Relaxed structures: Pm-3m TmTl(111) on P63/mmc Ru(0001)

1 cell of TmTl(111) on 4 of Ru(0001), with [1-10] along [11-20]; the film is strained by +3.0% and +3.0% in the plane and −1.7% along its normal. The learned potential PET-MAD placed the film on the substrate, for up to three pairs of terminations. DFT then relaxed up to 6 Å on each side of the interface, with the rest of the substrate held and the rest of the film rigid, and the same atoms of each slab alone.

The interface (24 Ru, 6 Tl and 6 Tm atoms), relaxed in r2SCAN+rVV10:
36
Lattice="5.3983 0 0 -2.6992 4.6751 0 0 0 38.4" pbc="T T F"
Ru 0.001 1.557 7.176
Ru 2.7 1.557 7.176
Ru -1.349 3.895 7.176
Ru 1.35 3.895 7.176
Ru 1.35 0.779 9.228
Ru 4.049 0.779 9.228
Ru 0 3.117 9.228
Ru 2.699 3.117 9.228
Ru -0.001 1.557 11.38
Ru 2.699 1.557 11.38
Ru -1.35 3.895 11.38
Ru 1.349 3.895 11.38
Ru 1.342 0.781 13.524
Ru 4.032 0.779 13.522
Ru -0.01 3.127 13.523
Ru 2.687 3.122 13.504
Ru -0.01 1.561 15.606
Ru 2.694 1.564 15.645
Ru -1.359 3.893 15.645
Ru 1.345 3.895 15.647
Ru 1.362 0.768 17.698
Ru 4.015 0.771 17.703
Ru -0.013 3.143 17.704
Ru 2.691 3.117 17.713
Tl 0 1.549 19.99
Tm -0.002 4.667 20.195
Tl 2.699 3.095 21.701
Tm -0.02 1.54 22.918
Tl -0.015 4.653 23.787
Tm 2.686 3.093 24.919
Tl -0.013 1.534 25.971
Tm -0.012 4.648 27.137
Tl 2.688 3.094 28.05
Tm -0.009 1.536 29.277
Tl -0.01 4.658 30.639
Tm 2.69 3.099 31.081

The strained slab of Pm-3m TmTl(111) alone (6 Tl and 6 Tm atoms), relaxed in r2SCAN+rVV10:
12
Lattice="5.3983 0 0 -2.6992 4.6751 0 0 0 25.6" pbc="T T F"
Tl 0.012 1.496 7.165
Tm -0.028 4.634 8.328
Tl 2.659 3.083 9.041
Tm -0.027 1.517 10.271
Tl -0.027 4.634 11.418
Tm 2.663 3.08 12.349
Tl -0.036 1.522 13.401
Tm -0.035 4.636 14.567
Tl 2.665 3.081 15.48
Tm -0.032 1.524 16.707
Tl -0.032 4.646 18.069
Tm 2.667 3.087 18.511

The interface (24 Ru, 6 Tl and 6 Tm atoms), relaxed in r2SCAN+rVV10:
36
Lattice="5.3983 0 0 -2.6992 4.6751 0 0 0 38.4" pbc="T T F"
Ru 0.001 1.557 7.204
Ru 2.7 1.557 7.204
Ru -1.349 3.895 7.204
Ru 1.35 3.895 7.204
Ru 1.35 0.779 9.256
Ru 4.049 0.779 9.256
Ru 0 3.117 9.256
Ru 2.699 3.117 9.256
Ru -0.001 1.557 11.407
Ru 2.699 1.557 11.407
Ru -1.35 3.895 11.407
Ru 1.349 3.895 11.407
Ru 4.036 0.784 13.53
Ru 1.339 0.798 13.552
Ru -0.002 3.115 13.55
Ru 2.675 3.112 13.552
Ru -1.359 3.896 15.583
Ru -0.025 1.549 15.694
Ru 2.711 1.548 15.692
Ru 1.341 3.918 15.693
Ru 1.341 0.728 17.717
Ru -0.049 3.143 17.717
Ru 2.726 3.142 17.718
Ru 4.029 0.789 17.842
Tm 1.343 2.304 19.867
Tl -1.36 3.861 20.204
Tm 4.044 0.728 21.192
Tl 1.341 2.278 22.806
Tm -1.351 3.828 23.385
Tl 4.058 0.7 24.714
Tm 1.359 2.258 25.767
Tl -1.339 3.818 26.862
Tm 4.054 0.697 27.902
Tl 1.356 2.257 29.224
Tm -1.338 3.817 30.067
Tl 4.062 0.708 31.031

The strained slab of Pm-3m TmTl(111) alone (6 Tl and 6 Tm atoms), relaxed in r2SCAN+rVV10:
12
Lattice="5.3983 0 0 -2.6992 4.6751 0 0 0 25.6" pbc="T T F"
Tm 1.327 2.28 7.211
Tl -1.37 3.837 7.599
Tm 4.034 0.717 8.935
Tl 1.339 2.274 10.174
Tm -1.352 3.829 11.113
Tl 4.062 0.706 12.195
Tm 1.363 2.264 13.248
Tl -1.335 3.824 14.343
Tm 4.059 0.703 15.383
Tl 1.361 2.264 16.706
Tm -1.333 3.823 17.547
Tl 4.067 0.714 18.512
